Relaxed surfaces of PbO2 (P42/mnm)

Miller indices refer to the conventional cell with roughly a = 5.0 Å, c = 3.4 Å. A slab's termination, or an adsorbate's site, needn't be the most stable one. Unless it was free, the lattice is the bulk crystal's, which may come from another functional.

A (101) slab (20 O and 10 Pb atoms), relaxed in r2SCAN with the first 10 atoms held:
30
Lattice="4.9854 0 0 0 6.037 0 0 0 27.6136" pbc="T T F"
O 4.025 2.086 11.969
O 3.454 5.105 11.969
Pb 2.493 0.821 12.833
Pb 0 3.84 12.833
O 1.532 2.575 13.697
O 0.961 5.593 13.697
O 3.454 0.988 14.781
O 4.025 4.006 14.781
Pb 2.493 2.741 15.644
Pb 0 5.76 15.644
Pb 2.527 2.911 7.229
Pb 4.952 5.93 7.229
O 0.823 1.79 7.99
O 1.67 4.808 7.99
O 4.014 0.176 9.17
O 3.464 3.195 9.17
Pb 4.98 1.914 10.027
Pb 2.498 4.933 10.027
O 1.545 0.664 10.867
O 0.947 3.683 10.867
O 0.983 1.456 16.537
O 1.51 4.475 16.537
O 3.359 2.862 17.647
O 4.119 5.881 17.647
Pb 4.96 1.683 18.492
Pb 2.518 4.702 18.492
O 2.03 0.72 19.885
O 0.463 3.738 19.885
O 3.081 1.379 20.214
O 4.397 4.398 20.214

A (110) slab (16 O and 8 Pb atoms), relaxed in r2SCAN:
24
Lattice="3.4045 0 0 0 7.0505 0 0 0 27.7133" pbc="T T F"
O 0 0 7.117
Pb 1.702 0 8.346
O 1.702 2.221 8.417
O 1.702 4.83 8.417
Pb 0 3.525 8.735
O 0 0 9.826
O 0 3.525 10.836
Pb 0 0 11.958
O 1.702 1.373 12.067
O 1.702 5.677 12.067
Pb 1.702 3.525 12.242
O 0 3.525 13.564
O 0 0 14.149
Pb 1.702 0 15.472
O 1.702 2.152 15.646
O 1.702 4.898 15.646
Pb 0 3.525 15.756
O 0 0 16.877
O 0 3.525 17.887
Pb 0 0 18.978
O 1.702 1.304 19.296
O 1.702 5.746 19.296
Pb 1.702 3.525 19.367
O 0 3.525 20.596

A (100) slab (12 O and 6 Pb atoms), relaxed in r2SCAN:
18
Lattice="3.4045 0 0 0 4.9854 0 0 0 28.8053" pbc="T T F"
O 1.702 4.225 7.092
Pb 0 4.899 8.16
O 1.702 1.093 9.002
O 0 3.488 9.766
Pb 1.702 2.449 10.67
O 0 1.429 11.569
O 1.702 3.934 12.241
Pb 0 4.94 13.157
O 1.702 0.963 14.069
O 0 3.455 14.736
Pb 1.702 2.448 15.648
O 0 1.441 16.564
O 1.702 3.922 17.237
Pb 0 4.941 18.135
O 1.702 0.995 19.039
O 0 3.586 19.804
Pb 1.702 2.406 20.645
O 0 1.732 21.714

A (210) slab (20 O and 10 Pb atoms), relaxed in r2SCAN with the first 12 atoms held:
30
Lattice="3.4045 0 0 0 11.1478 0 0 0 26.1718" pbc="T T F"
Pb 1.702 1.115 10.984
O 1.702 3.17 11.669
O 0 8.233 11.924
Pb 0 4.459 12.099
O 0 0.685 12.273
O 1.702 5.748 12.529
Pb 1.702 7.803 13.214
O 1.702 9.859 13.899
O 0 3.774 14.154
Pb 0 0 14.328
O 0 7.374 14.503
O 1.702 1.289 14.758
O 1.702 0.954 6.954
O 0 6.01 7.5
Pb 0 2.055 7.602
O 1.702 3.439 7.934
Pb 1.702 5.509 8.638
O 1.702 7.746 9.226
O 0 1.451 9.673
Pb 0 8.864 9.9
O 0 5.196 10.077
O 1.702 10.215 10.17
Pb 1.702 3.323 15.525
O 1.702 5.467 16.367
O 0 10.395 16.367
Pb 0 6.765 16.529
O 0 3.002 16.745
O 1.702 7.948 17.294
Pb 1.702 10.09 17.768
O 0 10.13 19.026
